Relaxed surfaces of Rh2GeAs (Pmn21)

Miller indices refer to the conventional cell with roughly a = 3.4 Å, b = 5.7 Å, c = 6.3 Å. A slab's termination, or an adsorbate's site, needn't be the most stable one. Unless it was free, the lattice is the bulk crystal's, which may come from another functional.

A (101) slab (6 As, 6 Ge and 12 Rh atoms), relaxed in RPBE with the first 12 atoms held:
24
Lattice="5.6268 0 0 0 7.2369 0 0 0 22.709" pbc="T T F"
As 3.201 1.28 6.027
As 2.425 4.898 6.027
Rh 1.399 2.752 6.962
Rh 4.228 6.371 6.962
Rh 4.119 3.386 7.181
Rh 1.508 7.004 7.181
Ge 5.282 1.266 7.913
Ge 0.345 4.884 7.913
As 2.452 3.151 9.06
As 3.175 6.77 9.06
Rh 1.427 1.042 9.935
Rh 4.2 4.66 9.935
Rh 4.204 1.556 10.175
Rh 1.423 5.174 10.175
Ge 0.268 3.113 11.072
Ge 5.359 6.731 11.072
As 2.476 1.326 12.23
As 3.151 4.945 12.23
Rh 4.273 2.828 13.032
Rh 1.354 6.446 13.032
Rh 1.431 3.439 13.202
Rh 4.195 7.058 13.202
Ge 0.375 1.308 14.004
Ge 5.251 4.926 14.004

A (101) slab (6 As, 6 Ge and 12 Rh atoms), relaxed in RPBE with the first 12 atoms held:
24
Lattice="5.6268 0 0 0 7.2369 0 0 0 22.709" pbc="T T F"
Ge 0.379 1.316 6.159
Ge 5.248 4.934 6.159
Rh 1.443 3.448 6.938
Rh 4.184 7.066 6.938
Rh 4.275 2.839 7.125
Rh 1.352 6.457 7.125
As 2.481 1.333 7.958
As 3.146 4.951 7.958
Ge 0.298 3.136 9.06
Ge 5.329 6.755 9.06
Rh 4.209 1.585 9.959
Rh 1.418 5.203 9.959
Rh 1.419 1.092 10.203
Rh 4.207 4.711 10.203
As 2.503 3.157 11.076
As 3.124 6.775 11.076
Ge 5.273 1.254 12.278
Ge 0.354 4.872 12.278
Rh 4.126 3.38 12.97
Rh 1.501 6.999 12.97
Rh 1.414 2.743 13.17
Rh 4.213 6.361 13.17
As 3.195 1.268 14.136
As 2.432 4.886 14.136

A (101) slab with H added as an adsorbate (12 As, 12 Ge, 1 H and 24 Rh atoms), relaxed in RPBE with the first 24 atoms held:
49
Lattice="5.6268 7.2369 0 -5.6268 7.2369 0 0 0 22.709" pbc="T T F"
As -3.201 4.898 6.027
As 2.425 4.898 6.027
As -2.425 8.517 6.027
As 3.201 8.517 6.027
Rh 1.399 2.752 6.962
Rh -1.399 6.371 6.962
Rh 4.228 6.371 6.962
Rh 1.399 9.989 6.962
Rh -1.508 3.386 7.181
Rh -4.119 7.004 7.181
Rh 1.508 7.004 7.181
Rh -1.508 10.623 7.181
Ge -0.345 1.266 7.913
Ge 0.345 4.884 7.913
Ge -0.345 8.503 7.913
Ge 0.345 12.121 7.913
As -2.452 6.77 9.06
As 3.175 6.77 9.06
As -3.175 10.388 9.06
As 2.452 10.388 9.06
Rh -1.427 4.66 9.935
Rh -4.2 8.279 9.935
Rh 1.427 8.279 9.935
Rh -1.427 11.897 9.935
Rh 1.427 5.173 10.164
Rh -1.423 8.795 10.174
Rh 4.201 8.782 10.159
Rh 1.424 12.405 10.175
Ge 0.26 3.113 11.056
Ge -0.264 6.728 11.057
Ge 0.272 10.35 11.073
Ge -0.266 13.964 11.067
As 3.144 4.949 12.237
As -3.163 8.579 12.23
As 2.477 8.553 12.222
As -2.433 4.942 12.279
Rh -1.35 2.803 12.982
Rh 1.344 6.445 13.035
Rh -4.257 6.454 13.023
Rh -1.353 10.076 13.032
Rh -1.435 7.076 13.148
Rh 1.423 3.451 13.185
Rh 4.204 7.056 13.198
Rh 1.441 10.673 13.204
Ge 0.364 1.334 13.996
Ge 0.371 8.533 13.976
Ge -0.358 12.172 13.974
Ge -0.354 4.928 14.108
H -0.781 4.933 15.614

A (101) slab with H added as an adsorbate (12 As, 12 Ge, 1 H and 24 Rh atoms), relaxed in RPBE with the first 24 atoms held:
49
Lattice="5.6268 7.2369 0 -5.6268 7.2369 0 0 0 22.709" pbc="T T F"
Ge 0.379 1.316 6.159
Ge -0.379 4.934 6.159
Ge 0.379 8.553 6.159
Ge -0.379 12.171 6.159
Rh 1.443 3.448 6.938
Rh -1.443 7.066 6.938
Rh 4.184 7.066 6.938
Rh 1.443 10.685 6.938
Rh -1.352 2.839 7.125
Rh -4.275 6.457 7.125
Rh 1.352 6.457 7.125
Rh -1.352 10.076 7.125
As -2.481 4.951 7.958
As 3.146 4.951 7.958
As -3.146 8.57 7.958
As 2.481 8.57 7.958
Ge 0.298 3.136 9.06
Ge -0.298 6.755 9.06
Ge 0.298 10.373 9.06
Ge -0.298 13.992 9.06
Rh 1.418 5.203 9.959
Rh -1.418 8.822 9.959
Rh 4.209 8.822 9.959
Rh 1.418 12.44 9.959
Rh -1.422 4.702 10.199
Rh -4.205 8.322 10.223
Rh 1.42 8.325 10.203
Rh -1.419 11.948 10.219
As -2.476 6.77 11.062
As 3.127 6.773 11.095
As -3.121 10.391 11.087
As 2.509 10.386 11.082
Ge -0.359 1.281 12.246
Ge 0.329 12.086 12.244
Ge 0.333 4.88 12.279
Ge -0.353 8.483 12.284
Rh -1.507 3.381 12.985
Rh -4.212 6.963 13.041
Rh 1.518 6.993 12.971
Rh -1.507 10.607 12.987
Rh 1.412 2.744 13.182
Rh -1.458 6.363 13.187
Rh 1.404 9.985 13.178
Rh 4.23 6.378 13.276
As 2.426 4.885 14.145
As -3.188 4.851 14.179
As -2.44 8.502 14.153
As 3.17 8.532 14.167
H 0.148 13.995 14.182

A (101) slab with H added as an adsorbate (12 As, 12 Ge, 1 H and 24 Rh atoms), relaxed in RPBE with the first 24 atoms held:
49
Lattice="5.6268 7.2369 0 -5.6268 7.2369 0 0 0 22.709" pbc="T T F"
As -3.201 4.898 6.027
As 2.425 4.898 6.027
As -2.425 8.517 6.027
As 3.201 8.517 6.027
Rh 1.399 2.752 6.962
Rh -1.399 6.371 6.962
Rh 4.228 6.371 6.962
Rh 1.399 9.989 6.962
Rh -1.508 3.386 7.181
Rh -4.119 7.004 7.181
Rh 1.508 7.004 7.181
Rh -1.508 10.623 7.181
Ge -0.345 1.266 7.913
Ge 0.345 4.884 7.913
Ge -0.345 8.503 7.913
Ge 0.345 12.121 7.913
As -2.452 6.77 9.06
As 3.175 6.77 9.06
As -3.175 10.388 9.06
As 2.452 10.388 9.06
Rh -1.427 4.66 9.935
Rh -4.2 8.279 9.935
Rh 1.427 8.279 9.935
Rh -1.427 11.897 9.935
Rh 1.423 5.175 10.209
Rh -1.421 8.797 10.174
Rh 4.202 8.784 10.191
Rh 1.421 12.409 10.177
Ge 0.259 3.112 11.086
Ge -0.274 6.736 11.066
Ge 0.256 10.357 11.085
Ge -0.275 13.968 11.091
As 3.147 4.93 12.208
As -2.482 4.954 12.228
As -3.156 8.566 12.231
As 2.483 8.581 12.208
Rh -4.295 6.45 13.023
Rh -1.365 10.071 13.046
Rh -1.365 2.844 13.05
Rh 1.422 3.437 13.213
Rh 1.412 6.478 13.16
Rh -1.417 7.064 13.195
Rh 1.43 10.677 13.214
Rh 4.172 7.043 13.319
Ge 0.358 1.312 14.025
Ge -0.373 4.938 14.017
Ge 0.348 8.572 14.026
Ge -0.37 12.156 14.035
H 2.69 6.717 14.32

A (101) slab with S added as an adsorbate (12 As, 12 Ge, 24 Rh and 1 S atoms), relaxed in RPBE with the first 24 atoms held:
49
Lattice="5.6268 7.2369 0 -5.6268 7.2369 0 0 0 22.709" pbc="T T F"
Ge 0.379 1.316 6.159
Ge -0.379 4.934 6.159
Ge 0.379 8.553 6.159
Ge -0.379 12.171 6.159
Rh 1.443 3.448 6.938
Rh -1.443 7.066 6.938
Rh 4.184 7.066 6.938
Rh 1.443 10.685 6.938
Rh -1.352 2.839 7.125
Rh -4.275 6.457 7.125
Rh 1.352 6.457 7.125
Rh -1.352 10.076 7.125
As -2.481 4.951 7.958
As 3.146 4.951 7.958
As -3.146 8.57 7.958
As 2.481 8.57 7.958
Ge 0.298 3.136 9.06
Ge -0.298 6.755 9.06
Ge 0.298 10.373 9.06
Ge -0.298 13.992 9.06
Rh 1.418 5.203 9.959
Rh -1.418 8.822 9.959
Rh 4.209 8.822 9.959
Rh 1.418 12.44 9.959
Rh -1.425 4.704 10.205
Rh -4.202 8.33 10.221
Rh 1.417 8.326 10.227
Rh -1.422 11.948 10.22
As -2.49 6.772 11.142
As 3.156 6.781 11.09
As -3.098 10.381 11.097
As 2.492 10.398 11.098
Ge 0.294 4.848 12.168
Ge -0.373 8.568 12.235
Ge -0.349 1.244 12.283
Ge 0.318 12.147 12.282
Rh 1.406 7.025 12.942
Rh -1.515 3.364 12.979
Rh -4.092 7.021 13.008
Rh -1.508 10.618 13.017
Rh 1.39 2.802 13.193
Rh 4.15 6.383 13.236
Rh 1.413 10.036 13.208
Rh -1.341 6.352 13.378
As -3.222 4.937 14.206
As 2.322 4.904 14.233
As -2.467 8.571 14.19
As 3.206 8.556 14.173
S 0.397 6.322 14.961

A (101) slab with S added as an adsorbate (12 As, 12 Ge, 24 Rh and 1 S atoms), relaxed in RPBE with the first 24 atoms held:
49
Lattice="5.6268 7.2369 0 -5.6268 7.2369 0 0 0 22.709" pbc="T T F"
As -3.201 4.898 6.027
As 2.425 4.898 6.027
As -2.425 8.517 6.027
As 3.201 8.517 6.027
Rh 1.399 2.752 6.962
Rh -1.399 6.371 6.962
Rh 4.228 6.371 6.962
Rh 1.399 9.989 6.962
Rh -1.508 3.386 7.181
Rh -4.119 7.004 7.181
Rh 1.508 7.004 7.181
Rh -1.508 10.623 7.181
Ge -0.345 1.266 7.913
Ge 0.345 4.884 7.913
Ge -0.345 8.503 7.913
Ge 0.345 12.121 7.913
As -2.452 6.77 9.06
As 3.175 6.77 9.06
As -3.175 10.388 9.06
As 2.452 10.388 9.06
Rh -1.427 4.66 9.935
Rh -4.2 8.279 9.935
Rh 1.427 8.279 9.935
Rh -1.427 11.897 9.935
Rh 1.429 5.188 10.179
Rh -1.426 8.791 10.186
Rh 4.2 8.798 10.183
Rh 1.419 12.413 10.183
Ge 0.268 3.124 11.121
Ge -0.28 6.721 11.095
Ge 0.25 10.35 11.094
Ge -0.271 13.984 11.079
As 3.139 4.941 12.179
As -2.5 4.966 12.198
As -3.188 8.61 12.238
As 2.464 8.558 12.233
Rh -1.397 2.872 13.04
Rh -4.291 6.472 13.027
Rh 1.362 6.44 13.104
Rh -1.377 10.09 13.06
Rh -1.466 7.047 13.204
Rh 4.182 7.046 13.216
Rh 1.421 10.667 13.224
Rh 1.413 3.448 13.306
Ge 0.321 1.349 14.006
Ge 0.312 8.535 13.99
Ge -0.382 12.174 13.981
Ge -0.633 4.928 14.345
S 1.537 5.065 15.116

A (101) slab with S added as an adsorbate (12 As, 12 Ge, 24 Rh and 1 S atoms), relaxed in RPBE with the first 24 atoms held:
49
Lattice="5.6268 7.2369 0 -5.6268 7.2369 0 0 0 22.709" pbc="T T F"
As -3.201 4.898 6.027
As 2.425 4.898 6.027
As -2.425 8.517 6.027
As 3.201 8.517 6.027
Rh 1.399 2.752 6.962
Rh -1.399 6.371 6.962
Rh 4.228 6.371 6.962
Rh 1.399 9.989 6.962
Rh -1.508 3.386 7.181
Rh -4.119 7.004 7.181
Rh 1.508 7.004 7.181
Rh -1.508 10.623 7.181
Ge -0.345 1.266 7.913
Ge 0.345 4.884 7.913
Ge -0.345 8.503 7.913
Ge 0.345 12.121 7.913
As -2.452 6.77 9.06
As 3.175 6.77 9.06
As -3.175 10.388 9.06
As 2.452 10.388 9.06
Rh -1.427 4.66 9.935
Rh -4.2 8.279 9.935
Rh 1.427 8.279 9.935
Rh -1.427 11.897 9.935
Rh 1.423 5.173 10.192
Rh -1.422 8.789 10.176
Rh 4.192 8.78 10.225
Rh 1.425 12.413 10.166
Ge 0.263 3.114 11.074
Ge -0.263 6.736 11.086
Ge 0.258 10.36 11.074
Ge -0.273 13.957 11.087
As -2.498 4.963 12.227
As 3.174 4.978 12.217
As -3.156 8.579 12.218
As 2.445 8.612 12.231
Rh -4.287 6.469 13.022
Rh -1.367 10.087 13.004
Rh -1.367 2.877 13.052
Rh 1.348 6.483 13.059
Rh 1.43 3.453 13.193
Rh -1.443 7.074 13.207
Rh 4.144 7.123 13.215
Rh 1.413 10.693 13.228
Ge 0.358 1.317 13.987
Ge -0.379 4.951 13.975
Ge 0.333 8.584 13.998
Ge -0.346 12.172 14.138
S 3.925 6.028 15.477

A (101) slab (12 As, 12 Ge and 24 Rh atoms), relaxed in RPBE with the first 24 atoms held:
48
Lattice="5.6268 7.2369 0 -5.6268 7.2369 0 0 0 22.709" pbc="T T F"
As -3.201 4.898 6.027
As 2.425 4.898 6.027
As -2.425 8.517 6.027
As 3.201 8.517 6.027
Rh 1.399 2.752 6.962
Rh -1.399 6.371 6.962
Rh 4.228 6.371 6.962
Rh 1.399 9.989 6.962
Rh -1.508 3.386 7.181
Rh -4.119 7.004 7.181
Rh 1.508 7.004 7.181
Rh -1.508 10.623 7.181
Ge -0.345 1.266 7.913
Ge 0.345 4.884 7.913
Ge -0.345 8.503 7.913
Ge 0.345 12.121 7.913
As -2.452 6.77 9.06
As 3.175 6.77 9.06
As -3.175 10.388 9.06
As 2.452 10.388 9.06
Rh -1.427 4.66 9.935
Rh -4.2 8.279 9.935
Rh 1.427 8.279 9.935
Rh -1.427 11.897 9.935
Rh 1.424 5.173 10.173
Rh -1.423 8.79 10.174
Rh 4.202 8.791 10.175
Rh 1.424 12.408 10.176
Ge 0.264 3.114 11.071
Ge -0.267 6.729 11.074
Ge 0.266 10.349 11.073
Ge -0.264 13.971 11.071
As -2.474 4.942 12.233
As 3.148 4.941 12.224
As -3.15 8.56 12.229
As 2.477 8.559 12.228
Rh -1.355 2.823 13.032
Rh -4.272 6.443 13.034
Rh 1.355 6.442 13.032
Rh -1.356 10.063 13.033
Rh 1.434 3.435 13.196
Rh -1.433 7.055 13.201
Rh 4.195 7.053 13.198
Rh 1.432 10.672 13.202
Ge 0.373 1.306 14.001
Ge -0.368 4.922 14.006
Ge 0.373 8.541 13.999
Ge -0.375 12.16 13.993
